Relaxed surfaces of FeRu3Si4 (R-3m)

Miller indices refer to the conventional cell with roughly a = 4.1 Å, c = 19.9 Å. A slab's termination, or an adsorbate's site, needn't be the most stable one. Unless it was free, the lattice is the bulk crystal's, which may come from another functional.

A (01-18) slab (6 Fe, 18 Ru and 24 Si atoms), relaxed in r2SCAN:
48
Lattice="4.0613 0 0 0 11.5061 0 0 0 24.724" pbc="T T F"
Si 0 1.379 7.196
Si 0 9.919 7.158
Ru 2.031 2.89 7.313
Si 0 4.41 7.272
Ru 2.031 5.838 7.332
Si 0 7.341 7.251
Ru 2.031 11.442 7.336
Fe 2.031 8.643 7.451
Si 2.031 1.481 9.271
Ru 0 2.93 9.335
Si 2.031 4.375 9.252
Fe 0 5.781 9.31
Si 2.031 7.192 9.257
Si 2.031 10.061 9.268
Ru 0 0.041 9.391
Ru 0 8.646 9.404
Fe 2.031 2.897 11.305
Si 0 4.316 11.27
Ru 2.031 5.753 11.261
Si 0 7.172 11.29
Ru 2.031 0.049 11.411
Si 0 1.496 11.366
Ru 2.031 8.661 11.419
Si 0 10.14 11.445
Ru 0 2.894 13.313
Si 2.031 4.309 13.279
Ru 0 5.788 13.305
Fe 0 0.046 13.419
Si 2.031 1.446 13.358
Si 2.031 7.277 13.434
Ru 0 8.696 13.463
Si 2.031 10.133 13.454
Ru 2.031 2.902 15.333
Ru 2.031 5.803 15.32
Ru 2.031 0.013 15.389
Fe 2.031 8.668 15.414
Si 0 1.462 15.453
Si 0 4.388 15.456
Si 0 7.257 15.467
Si 0 10.074 15.472
Fe 0 5.806 17.273
Ru 0 0.053 17.411
Ru 0 3.007 17.388
Ru 0 8.611 17.392
Si 2.031 1.564 17.528
Si 2.031 7.108 17.473
Si 2.031 10.039 17.452
Si 2.031 4.53 17.566

A (11-20) slab (6 Fe, 18 Ru and 24 Si atoms), relaxed in r2SCAN:
48
Lattice="7.0344 0 0 2.3448 6.6649 0 0 0 24.5733" pbc="T T F"
Si 7.01 2.416 7.143
Si 2.37 4.249 7.143
Si 4.739 0.814 7.19
Si 4.64 5.851 7.19
Ru 2.333 1.631 7.274
Ru 4.69 3.332 7.299
Ru 7.047 5.034 7.274
Fe 0 0 7.361
Si 1.183 0.792 9.209
Si 3.514 2.433 9.195
Si 5.865 4.232 9.195
Si 8.196 5.873 9.209
Fe 3.517 0 9.28
Ru 5.862 1.636 9.313
Ru 1.172 3.332 9.286
Ru 3.518 5.029 9.313
Fe 0 0 11.293
Si 4.686 0.782 11.277
Ru 2.347 1.629 11.264
Si 7.04 2.434 11.28
Ru 4.69 3.332 11.292
Si 2.339 4.23 11.28
Ru 7.032 5.036 11.264
Si 4.693 5.883 11.277
Fe 3.517 0 13.281
Si 1.169 0.782 13.297
Ru 5.864 1.629 13.309
Si 3.523 2.434 13.293
Ru 1.172 3.332 13.282
Si 5.856 4.23 13.293
Ru 3.515 5.036 13.309
Si 8.21 5.883 13.297
Fe 0 0 15.293
Ru 2.344 1.636 15.26
Ru 4.69 3.332 15.287
Ru 7.035 5.029 15.26
Si 4.701 0.792 15.364
Si 7.031 2.433 15.378
Si 2.348 4.232 15.378
Si 4.679 5.873 15.364
Fe 3.517 0 17.212
Ru 5.85 1.631 17.3
Ru 1.172 3.332 17.275
Ru 3.529 5.034 17.3
Si 1.222 0.814 17.384
Si 3.492 2.416 17.43
Si 5.887 4.249 17.43
Si 8.157 5.851 17.384

A (01-15) slab (8 Fe, 24 Ru and 32 Si atoms), relaxed in r2SCAN:
64
Lattice="8.1227 0 0 2.0307 8.8761 0 0 0 24.9841" pbc="T T F"
Fe 2.029 8.6 7.499
Si 4.045 7.459 7.647
Si 8.14 7.457 7.646
Ru 2.039 6.003 7.996
Ru 6.09 6.047 7.953
Si 4.048 4.615 8.201
Si 8.138 4.656 8.223
Ru 6.106 3.238 8.634
Si 8.123 1.731 8.676
Ru 2.014 3.206 8.658
Si 4.063 1.8 8.8
Ru 2.086 0.432 9.251
Ru 6.042 0.448 9.251
Si 6.094 7.896 9.399
Si 2.034 7.84 9.549
Fe 4.064 6.51 9.885
Fe 8.119 6.512 9.87
Si 2.027 5.123 10.195
Si 6.094 5.157 10.168
Ru 4.07 3.772 10.579
Ru 8.113 3.761 10.602
Si 2.031 2.387 10.894
Si 6.091 2.398 10.869
Ru 8.125 0.938 11.229
Ru 4.061 0.975 11.273
Si 4.075 8.369 11.422
Si 8.111 8.377 11.429
Ru 2.013 6.968 11.788
Ru 6.108 6.985 11.763
Si 4.066 5.602 12.114
Si 8.116 5.592 12.11
Fe 2.046 4.223 12.487
Fe 6.077 4.237 12.497
Si 4.057 2.859 12.87
Si 8.129 2.869 12.874
Ru 2.015 1.476 13.221
Ru 6.109 1.493 13.196
Si 4.048 0.092 13.562
Si 8.135 0.083 13.555
Ru 4.062 7.486 13.711
Ru 8.12 7.522 13.755
Si 2.032 6.063 14.115
Si 6.092 6.073 14.09
Ru 4.053 4.689 14.405
Ru 8.132 4.7 14.382
Si 2.028 3.304 14.816
Si 6.096 3.338 14.789
Fe 8.126 1.948 15.114
Fe 4.059 1.95 15.099
Si 6.089 0.621 15.435
Si 2.028 0.565 15.585
Ru 2.081 8.013 15.733
Ru 6.037 8.028 15.734
Si 4.06 6.661 16.184
Ru 2.016 5.223 16.35
Ru 6.108 5.255 16.326
Si 8.122 6.729 16.308
Si 4.074 3.846 16.784
Si 8.107 3.805 16.761
Ru 2.032 2.414 17.031
Ru 6.084 2.457 16.988
Si 4.077 1.002 17.337
Si 8.105 1.004 17.338
Fe 8.125 8.737 17.485

A (10-14) slab (4 Fe, 12 Ru and 16 Si atoms), relaxed in r2SCAN:
32
Lattice="4.0613 0 0 0 8.1495 0 0 0 25.9837" pbc="T T F"
Si 0 2.188 7.544
Si 0 6.062 7.589
Ru 0 0.051 8.695
Ru 2.031 2.147 8.693
Fe 0 4.127 8.821
Ru 2.031 6.119 8.769
Si 2.031 0.051 9.933
Si 2.031 4.127 9.994
Si 0 2.114 10.117
Si 0 6.104 10.195
Ru 2.031 2.044 11.548
Ru 0 4.12 11.59
Fe 2.031 6.13 11.588
Ru 0 8.133 11.568
Si 2.031 4.144 12.936
Si 0 1.981 13.047
Si 0 6.17 13.004
Si 2.031 8.105 12.98
Ru 2.031 2.005 14.393
Ru 0 4.082 14.436
Ru 2.031 6.142 14.415
Fe 0 8.145 14.396
Si 2.031 0.021 15.789
Si 2.031 4.011 15.867
Si 0 1.998 15.99
Si 0 6.075 16.051
Ru 0 0.007 17.214
Fe 2.031 1.999 17.162
Ru 0 3.979 17.29
Ru 2.031 6.075 17.288
Si 2.031 0.063 18.394
Si 2.031 3.938 18.439
